Relaxed structures from a DFT study of Si(OEt)4 adsorbed on hydroxylated anatase TiO2(001), with 4.7 terminal OH per nm²

They can include metastable forms and reference structures, such as a clean host or a free molecule. Learned potentials proposed many of the starting structures, and made any amorphous part.

A slab (C8H32O82SiTi36), relaxed in r2SCAN+rVV10 with the first 63 atoms held:
159
Lattice="11.3252 0 0 0 11.3252 0 0 0 36" pbc="T T F"
H 8.209 0.358 5
H 1.219 0.565 5.51
H 5.074 3.08 5.616
O 7.602 0.597 5.709
H 11.316 2.146 5.725
O 0.296 0.587 5.818
O 3.492 0.589 5.821
H 3.692 1.567 5.768
H 7.426 2.144 5.76
O 11.254 3.138 5.788
O 4.137 3.077 5.883
O 7.269 3.125 5.881
O 0.017 5.879 6.621
O 3.733 5.895 6.627
O 7.56 5.909 6.598
O 11.28 9.149 6.622
O 3.805 9.166 6.598
O 7.571 9.197 6.658
Ti 11.31 4.165 7.205
Ti 3.755 10.856 7.22
Ti 7.536 10.867 7.233
Ti 3.772 4.221 7.28
Ti 7.527 4.213 7.252
Ti 11.322 10.812 7.269
Ti -0.001 7.499 7.414
Ti 3.772 7.538 7.405
Ti 7.549 7.511 7.417
O 9.453 11.131 7.65
O 5.666 11.151 7.643
O 1.909 3.917 7.657
O 9.411 4.004 7.693
O 5.644 4.198 7.778
O 5.663 7.532 7.775
O 9.434 7.519 7.785
O 1.884 7.566 7.78
O 1.871 10.9 7.752
O 3.765 3.738 9.233
O 7.541 3.722 9.218
O 11.323 3.737 9.187
O 7.551 11.246 9.197
O 11.315 11.25 9.237
O 3.781 11.277 9.204
O 3.774 7.502 9.328
O 7.546 7.479 9.333
O 11.324 7.494 9.337
Ti 1.874 3.714 9.639
Ti 9.431 3.734 9.633
Ti 5.655 11.305 9.639
Ti 9.438 11.298 9.65
Ti 5.659 3.75 9.663
Ti 1.887 7.501 9.727
Ti 5.658 7.518 9.728
Ti 9.437 7.51 9.728
Ti 1.89 11.271 9.658
O 1.877 1.839 10.058
O 5.665 1.846 10.059
O 9.434 1.844 10.06
O 1.883 5.615 10.093
O 5.657 5.631 10.125
O 9.435 5.617 10.103
O 1.894 9.389 10.119
O 5.66 9.404 10.093
O 9.427 9.398 10.096
O 5.651 11.285 11.606
O 9.455 11.29 11.648
O 1.909 3.726 11.653
O 5.66 3.723 11.691
O 9.386 3.736 11.669
O 1.901 7.5 11.688
O 5.658 7.525 11.703
O 9.425 7.509 11.677
O 1.85 11.292 11.663
Ti 5.664 9.415 12.035
Ti 9.481 9.415 12.046
Ti 5.643 1.825 12.078
Ti 1.852 1.857 12.097
Ti 9.433 1.871 12.091
Ti 1.919 5.597 12.085
Ti 5.663 5.586 12.109
Ti 9.405 5.612 12.099
Ti 1.837 9.407 12.051
O 7.563 9.42 12.439
O 3.763 9.46 12.429
O 3.755 1.822 12.524
O 7.528 1.784 12.487
O 11.303 1.885 12.476
O 0.006 5.591 12.489
O 3.789 5.643 12.517
O 11.321 9.359 12.455
O 7.537 5.642 12.552
O 5.654 1.483 13.994
O 1.902 5.75 14.048
O 9.448 5.879 14.044
O 9.463 9.311 14.029
O 1.869 9.354 14.012
O 5.661 9.493 13.989
O 1.873 1.819 14.083
O 9.374 1.783 14.064
O 5.649 5.717 14.105
Ti 7.56 9.391 14.334
Ti 3.764 9.464 14.313
Ti 0.012 5.68 14.42
Ti 7.539 1.394 14.45
Ti 3.764 1.478 14.496
Ti 11.318 1.688 14.527
Ti 7.553 6.04 14.537
Ti 3.804 6.062 14.502
Ti 0.006 9.45 14.479
O 11.171 3.817 14.738
O 11.289 11.222 14.722
O 3.821 7.751 14.997
O 0.03 7.519 15.105
O 7.48 7.748 15.121
O 3.683 11.104 15.114
O 7.633 11.05 15.11
H 10.77 3.685 15.614
O 7.204 2.5 15.902
O 4.006 2.573 15.886
H 7.552 4.033 16.013
O 7.662 5.026 15.98
H 6.257 2.523 16.131
H 3.82 3.532 16.062
O 3.662 5.158 16.109
O 11.098 1.982 16.355
O 0.208 5.721 16.485
O 0.262 9.286 16.495
H 3.057 5.639 16.701
Si 0.351 7.487 16.768
H 10.675 1.29 16.869
H 9.581 10.991 16.917
H 1.041 3.914 16.985
H 0.821 11.139 17.14
O 1.91 7.355 17.278
H 8.833 8.128 17.27
H 9.04 6.39 17.439
H 4.29 8.666 17.379
H 2.974 9.852 17.428
C 0.57 4.756 17.492
C 0.226 10.3 17.506
H 9.884 3.965 17.663
C 10.129 10.716 17.824
C 9.245 7.349 17.922
C 3.486 9.072 17.995
H 1.312 5.226 18.143
O 10.658 7.535 18.061
C 10.701 4.301 18.303
H 9.589 9.904 18.305
C 2.534 7.97 18.406
H 0.703 9.908 18.404
H 10.128 0.238 18.517
H 11.002 3.456 18.927
H 10.34 5.101 18.946
H 3.084 7.181 18.931
H 3.931 9.532 18.88
H 1.771 8.336 19.1
H 7.514 7.264 19.179
C 8.592 7.405 19.282
H 8.772 8.366 19.768
H 8.981 6.621 19.933

A slab (C8H32O82SiTi36), relaxed in r2SCAN+rVV10 with the first 63 atoms held:
159
Lattice="11.3252 0 0 0 11.3252 0 0 0 36" pbc="T T F"
H 8.209 0.358 5
H 1.219 0.565 5.51
H 5.074 3.08 5.616
O 7.602 0.597 5.709
H 11.316 2.146 5.725
O 0.296 0.587 5.818
O 3.492 0.589 5.821
H 3.692 1.567 5.768
H 7.426 2.144 5.76
O 11.254 3.138 5.788
O 4.137 3.077 5.883
O 7.269 3.125 5.881
O 0.017 5.879 6.621
O 3.733 5.895 6.627
O 7.56 5.909 6.598
O 11.28 9.149 6.622
O 3.805 9.166 6.598
O 7.571 9.197 6.658
Ti 11.31 4.165 7.205
Ti 3.755 10.856 7.22
Ti 7.536 10.867 7.233
Ti 3.772 4.221 7.28
Ti 7.527 4.213 7.252
Ti 11.322 10.812 7.269
Ti -0.001 7.499 7.414
Ti 3.772 7.538 7.405
Ti 7.549 7.511 7.417
O 9.453 11.131 7.65
O 5.666 11.151 7.643
O 1.909 3.917 7.657
O 9.411 4.004 7.693
O 5.644 4.198 7.778
O 5.663 7.532 7.775
O 9.434 7.519 7.785
O 1.884 7.566 7.78
O 1.871 10.9 7.752
O 3.765 3.738 9.233
O 7.541 3.722 9.218
O 11.323 3.737 9.187
O 7.551 11.246 9.197
O 11.315 11.25 9.237
O 3.781 11.277 9.204
O 3.774 7.502 9.328
O 7.546 7.479 9.333
O 11.324 7.494 9.337
Ti 1.874 3.714 9.639
Ti 9.431 3.734 9.633
Ti 5.655 11.305 9.639
Ti 9.438 11.298 9.65
Ti 5.659 3.75 9.663
Ti 1.887 7.501 9.727
Ti 5.658 7.518 9.728
Ti 9.437 7.51 9.728
Ti 1.89 11.271 9.658
O 1.877 1.839 10.058
O 5.665 1.846 10.059
O 9.434 1.844 10.06
O 1.883 5.615 10.093
O 5.657 5.631 10.125
O 9.435 5.617 10.103
O 1.894 9.389 10.119
O 5.66 9.404 10.093
O 9.427 9.398 10.096
O 1.891 3.727 11.646
O 5.667 11.29 11.618
O 5.665 3.725 11.688
O 9.399 3.733 11.68
O 1.907 7.499 11.693
O 5.638 7.524 11.7
O 9.393 7.51 11.674
O 1.848 11.287 11.654
O 9.455 11.291 11.652
Ti 1.817 9.402 12.05
Ti 5.654 9.419 12.033
Ti 9.47 9.412 12.046
Ti 1.85 1.846 12.075
Ti 5.657 1.837 12.088
Ti 9.464 1.861 12.112
Ti 1.881 5.59 12.081
Ti 5.638 5.594 12.107
Ti 9.39 5.615 12.091
O 11.309 9.348 12.44
O 7.548 9.413 12.431
O 3.752 9.459 12.424
O 3.786 1.79 12.501
O 7.559 1.761 12.517
O 11.321 1.858 12.488
O 3.76 5.642 12.523
O 7.513 5.652 12.545
O 11.312 5.664 12.472
O 5.672 1.647 14.045
O 1.92 1.851 14.016
O 9.419 5.816 14.045
O 9.44 9.305 14.017
O 1.854 9.411 14.013
O 5.646 9.467 13.989
O 9.403 1.858 14.137
O 1.866 5.63 14.073
O 5.62 5.709 14.105
Ti 7.55 9.386 14.322
Ti 3.749 9.455 14.298
Ti 11.319 5.688 14.435
Ti 7.58 1.421 14.476
Ti 3.797 1.485 14.488
Ti 3.777 6.031 14.503
Ti 7.521 6.033 14.53
Ti 11.309 9.504 14.474
Ti 0.11 1.747 14.604
H 10.041 3.717 14.641
O 11.008 3.784 14.667
O 11.21 11.256 14.662
O 3.758 7.728 14.963
O 0.026 7.531 15.057
O 7.467 7.74 15.108
O 3.715 11.116 15.079
O 7.605 11.062 15.075
O 3.778 2.511 15.966
O 7.33 2.47 16.003
H 7.546 4.025 16.049
O 7.614 5.02 15.972
H 3.721 3.495 16.095
O 3.65 5.137 16.122
O 0.723 1.879 16.317
H 6.43 2.41 16.353
H 1.659 2.067 16.482
O 0.067 5.743 16.452
O 0.182 9.301 16.469
H 3.025 5.604 16.705
Si 0.268 7.507 16.739
H 9.7 11.261 16.743
H 9.843 3.588 17.096
H 0.979 4.025 17.082
H 0.877 11.108 17.131
O 1.817 7.327 17.266
H 8.825 8.382 17.286
H 8.85 6.622 17.351
H 4.218 8.599 17.364
H 2.919 9.806 17.387
C 0.287 4.764 17.482
C 0.185 10.341 17.473
C 10.139 10.937 17.687
C 10.331 4.1 17.924
C 9.153 7.526 17.888
O 10.575 7.555 18.029
C 3.416 9.027 17.967
H 9.462 10.229 18.165
H 10.232 0.49 18.33
H 9.635 4.824 18.347
H 0.762 5.282 18.319
C 2.442 7.949 18.389
H 0.556 9.902 18.399
H 10.565 3.353 18.685
H 3.863 9.496 18.848
H 2.973 7.159 18.932
H 1.68 8.342 19.069
H 7.43 7.542 19.163
C 8.518 7.568 19.256
H 8.802 8.477 19.789
H 8.835 6.711 19.852

A slab (C8H32O82SiTi36), relaxed in r2SCAN+rVV10 with the first 63 atoms held:
159
Lattice="11.3252 0 0 0 11.3252 0 0 0 36" pbc="T T F"
H 8.209 0.358 5
H 1.219 0.565 5.51
H 5.074 3.08 5.616
O 7.602 0.597 5.709
H 11.316 2.146 5.725
O 0.296 0.587 5.818
O 3.492 0.589 5.821
H 3.692 1.567 5.768
H 7.426 2.144 5.76
O 11.254 3.138 5.788
O 4.137 3.077 5.883
O 7.269 3.125 5.881
O 0.017 5.879 6.621
O 3.733 5.895 6.627
O 7.56 5.909 6.598
O 11.28 9.149 6.622
O 3.805 9.166 6.598
O 7.571 9.197 6.658
Ti 11.31 4.165 7.205
Ti 3.755 10.856 7.22
Ti 7.536 10.867 7.233
Ti 3.772 4.221 7.28
Ti 7.527 4.213 7.252
Ti 11.322 10.812 7.269
Ti -0.001 7.499 7.414
Ti 3.772 7.538 7.405
Ti 7.549 7.511 7.417
O 9.453 11.131 7.65
O 5.666 11.151 7.643
O 1.909 3.917 7.657
O 9.411 4.004 7.693
O 5.644 4.198 7.778
O 5.663 7.532 7.775
O 9.434 7.519 7.785
O 1.884 7.566 7.78
O 1.871 10.9 7.752
O 3.765 3.738 9.233
O 7.541 3.722 9.218
O 11.323 3.737 9.187
O 7.551 11.246 9.197
O 11.315 11.25 9.237
O 3.781 11.277 9.204
O 3.774 7.502 9.328
O 7.546 7.479 9.333
O 11.324 7.494 9.337
Ti 1.874 3.714 9.639
Ti 9.431 3.734 9.633
Ti 5.655 11.305 9.639
Ti 9.438 11.298 9.65
Ti 5.659 3.75 9.663
Ti 1.887 7.501 9.727
Ti 5.658 7.518 9.728
Ti 9.437 7.51 9.728
Ti 1.89 11.271 9.658
O 1.877 1.839 10.058
O 5.665 1.846 10.059
O 9.434 1.844 10.06
O 1.883 5.615 10.093
O 5.657 5.631 10.125
O 9.435 5.617 10.103
O 1.894 9.389 10.119
O 5.66 9.404 10.093
O 9.427 9.398 10.096
O 5.654 11.285 11.605
O 9.46 11.29 11.649
O 1.909 3.729 11.655
O 5.653 3.724 11.692
O 9.382 3.737 11.666
O 1.899 7.498 11.687
O 5.661 7.524 11.703
O 9.425 7.507 11.678
O 1.849 11.293 11.664
Ti 1.847 9.41 12.047
Ti 5.673 9.415 12.033
Ti 9.486 9.415 12.046
Ti 5.641 1.825 12.079
Ti 1.85 1.86 12.099
Ti 9.432 1.873 12.09
Ti 1.907 5.6 12.09
Ti 5.659 5.586 12.111
Ti 9.403 5.611 12.1
O 7.57 9.422 12.439
O 3.773 9.455 12.422
O 3.752 1.818 12.524
O 7.527 1.785 12.487
O 11.302 1.896 12.475
O -0.001 5.584 12.503
O 3.78 5.645 12.526
O 0.003 9.353 12.452
O 7.532 5.637 12.554
O 5.652 1.483 13.993
O 9.442 5.873 14.049
O 9.469 9.307 14.027
O 1.883 9.351 13.997
O 5.669 9.489 13.987
O 1.871 1.816 14.085
O 9.372 1.806 14.065
O 5.642 5.722 14.108
O 1.887 5.778 14.058
Ti 7.571 9.395 14.335
Ti 3.777 9.46 14.31
Ti 11.32 5.688 14.443
Ti 7.539 1.405 14.452
Ti 3.763 1.469 14.495
Ti 11.309 1.694 14.531
Ti 7.544 6.04 14.54
Ti 3.796 6.071 14.502
Ti 0.02 9.451 14.464
O 11.276 11.225 14.683
O 11.162 3.819 14.782
O 3.823 7.758 15.019
O 11.313 7.538 15.129
O 7.482 7.746 15.113
O 3.689 11.093 15.119
O 7.634 11.059 15.101
H 10.737 3.697 15.647
O 7.19 2.516 15.896
O 4.001 2.559 15.889
H 7.544 4.051 16.029
O 7.656 5.043 15.996
H 6.243 2.534 16.122
H 3.813 3.521 16.055
O 3.655 5.142 16.097
O 11.124 1.924 16.373
O 0.485 9.321 16.444
O 0.202 5.749 16.497
H 1.323 11.175 16.605
H 3.039 5.617 16.682
Si 0.409 7.523 16.769
H 10.844 1.16 16.884
H 0.994 3.924 17.01
H 8.955 9.407 17.003
H 9.012 6.864 17.141
C 1.141 10.312 17.244
O 1.965 7.341 17.29
C 0.524 4.775 17.505
H 2.118 9.923 17.536
H 9.82 4.018 17.612
H 7.529 8.713 17.788
H 4.075 8.958 17.817
H 4.542 7.258 17.892
C 8.609 8.853 17.879
C 9.293 7.507 17.979
O 10.716 7.644 18.047
H 1.257 5.223 18.179
H 10.646 11.032 18.164
C 10.622 4.341 18.278
C 3.981 8.041 18.404
C 0.321 10.7 18.457
C 2.531 7.641 18.567
H 8.809 9.461 18.762
H 10.883 3.495 18.916
H 10.248 5.152 18.901
H 8.976 6.998 18.894
H 0.819 0.189 18.987
H 1.955 8.426 19.067
H 0.18 9.859 19.136
H 2.457 6.747 19.199
H 4.433 8.211 19.383

A slab (C8H32O82SiTi36), relaxed in r2SCAN+rVV10 with the first 63 atoms held:
159
Lattice="11.3252 0 0 0 11.3252 0 0 0 36" pbc="T T F"
H 8.209 0.358 5
H 1.219 0.565 5.51
H 5.074 3.08 5.616
O 7.602 0.597 5.709
H 11.316 2.146 5.725
O 0.296 0.587 5.818
O 3.492 0.589 5.821
H 3.692 1.567 5.768
H 7.426 2.144 5.76
O 11.254 3.138 5.788
O 4.137 3.077 5.883
O 7.269 3.125 5.881
O 0.017 5.879 6.621
O 3.733 5.895 6.627
O 7.56 5.909 6.598
O 11.28 9.149 6.622
O 3.805 9.166 6.598
O 7.571 9.197 6.658
Ti 11.31 4.165 7.205
Ti 3.755 10.856 7.22
Ti 7.536 10.867 7.233
Ti 3.772 4.221 7.28
Ti 7.527 4.213 7.252
Ti 11.322 10.812 7.269
Ti -0.001 7.499 7.414
Ti 3.772 7.538 7.405
Ti 7.549 7.511 7.417
O 9.453 11.131 7.65
O 5.666 11.151 7.643
O 1.909 3.917 7.657
O 9.411 4.004 7.693
O 5.644 4.198 7.778
O 5.663 7.532 7.775
O 9.434 7.519 7.785
O 1.884 7.566 7.78
O 1.871 10.9 7.752
O 3.765 3.738 9.233
O 7.541 3.722 9.218
O 11.323 3.737 9.187
O 7.551 11.246 9.197
O 11.315 11.25 9.237
O 3.781 11.277 9.204
O 3.774 7.502 9.328
O 7.546 7.479 9.333
O 11.324 7.494 9.337
Ti 1.874 3.714 9.639
Ti 9.431 3.734 9.633
Ti 5.655 11.305 9.639
Ti 9.438 11.298 9.65
Ti 5.659 3.75 9.663
Ti 1.887 7.501 9.727
Ti 5.658 7.518 9.728
Ti 9.437 7.51 9.728
Ti 1.89 11.271 9.658
O 1.877 1.839 10.058
O 5.665 1.846 10.059
O 9.434 1.844 10.06
O 1.883 5.615 10.093
O 5.657 5.631 10.125
O 9.435 5.617 10.103
O 1.894 9.389 10.119
O 5.66 9.404 10.093
O 9.427 9.398 10.096
O 5.659 11.293 11.62
O 9.44 11.289 11.628
O 1.883 3.723 11.673
O 5.663 3.726 11.693
O 9.431 3.724 11.682
O 1.889 7.511 11.667
O 5.661 7.519 11.695
O 9.431 7.506 11.69
O 1.885 11.29 11.655
Ti 1.891 9.413 12.036
Ti 5.659 9.415 12.029
Ti 9.433 9.409 12.027
Ti 5.655 1.84 12.102
Ti 1.888 1.858 12.108
Ti 9.442 1.85 12.097
Ti 1.886 5.609 12.091
Ti 5.663 5.593 12.12
Ti 9.431 5.589 12.124
O 3.774 9.414 12.433
O 7.548 9.408 12.426
O 11.323 9.382 12.425
O 0.001 1.829 12.537
O 3.767 1.837 12.548
O 7.554 1.835 12.524
O 3.776 5.615 12.527
O 11.323 5.595 12.542
O 7.541 5.62 12.574
O 5.669 1.529 14.024
O 9.443 1.57 14.044
O 1.896 6.052 13.984
O 1.885 9.396 13.991
O 9.434 9.435 13.981
O 5.664 9.458 13.98
O 1.873 1.666 14.08
O 5.628 5.818 14.102
O 9.449 5.84 14.08
Ti 0.001 9.381 14.337
Ti 7.548 9.402 14.345
Ti 3.776 9.423 14.356
Ti 0.005 1.394 14.521
Ti 3.78 1.413 14.54
Ti 7.55 1.382 14.49
Ti 0.013 6.068 14.499
Ti 3.768 6.106 14.483
Ti 7.548 6.062 14.548
O 3.812 7.78 15.138
O 7.538 7.778 15.133
O 11.294 7.767 15.148
O 0.007 11.046 15.121
O 3.749 11.043 15.171
O 7.557 11.05 15.164
O 7.535 2.497 15.911
O 0.284 4.972 15.872
O 3.409 4.975 15.894
O 3.883 2.442 15.966
O 11.238 2.433 16.029
H 3.793 3.435 16.009
H 0.13 3.986 15.967
H 7.509 4.045 15.989
O 7.54 5.047 15.982
H 2.46 4.958 16.117
H 7.379 2.164 16.844
H 10.713 2.214 16.826
H 9.811 8.731 16.967
H 9.312 11.198 16.982
H 9.433 4.129 17.262
H 5.943 10.931 17.259
H 8.302 9.089 17.816
C 9.384 9.228 17.841
H 10.821 10.842 17.834
C 9.737 10.695 17.858
H 5.217 1.818 18.171
O 7.241 1.693 18.337
C 9.675 3.901 18.301
C 5.77 11.067 18.328
O 9.719 2.455 18.426
H 10.694 4.246 18.491
H 4.751 10.743 18.549
C 5.933 1.194 18.708
H 9.775 8.735 18.733
H 6.465 10.434 18.882
H 7.671 4.264 19.024
H 8.739 5.661 19.023
O 9.23 11.288 19.063
Si 8.647 1.467 19.155
C 8.694 4.588 19.22
H 5.806 1.351 19.782
H 8.925 4.412 20.27
O 8.33 1.762 20.713
H 11.06 1.564 20.931
H 9.153 0.165 21.735
C 9.108 1.256 21.804
C 10.502 1.845 21.827
H 10.463 2.934 21.883
H 8.561 1.519 22.711
H 11.05 1.476 22.696

The free adsorbate (C8H20O4Si), relaxed in r2SCAN+rVV10:
33
C8H20O4Si
Si 0.129 -0.141 -0.829
C -2.609 -0.328 2.031
C -2.142 -0.373 0.596
O -0.723 -0.223 0.565
H -2.339 0.624 2.491
H -2.148 -1.13 2.609
H -3.693 -0.443 2.082
H -2.607 0.428 0.011
H -2.418 -1.326 0.129
C -1.054 3.037 -0.682
C -0.205 2.366 -1.743
O -0.481 0.972 -1.841
H -2.114 2.905 -0.902
H -0.853 2.615 0.305
H -0.841 4.108 -0.648
H -0.414 2.794 -2.726
H 0.862 2.517 -1.539
C 3.559 0.807 0.925
C 2.053 0.839 0.825
O 1.657 0.18 -0.376
H 3.917 -0.223 0.948
H 4.011 1.307 0.068
H 3.89 1.31 1.836
H 1.591 0.343 1.684
H 1.693 1.876 0.812
C -0.311 -3.533 -0.382
C 0.658 -2.741 -1.236
O 0.083 -1.515 -1.684
H -1.236 -3.718 -0.93
H 0.127 -4.496 -0.11
H -0.55 -2.993 0.535
H 1.584 -2.539 -0.686
H 0.923 -3.304 -2.134
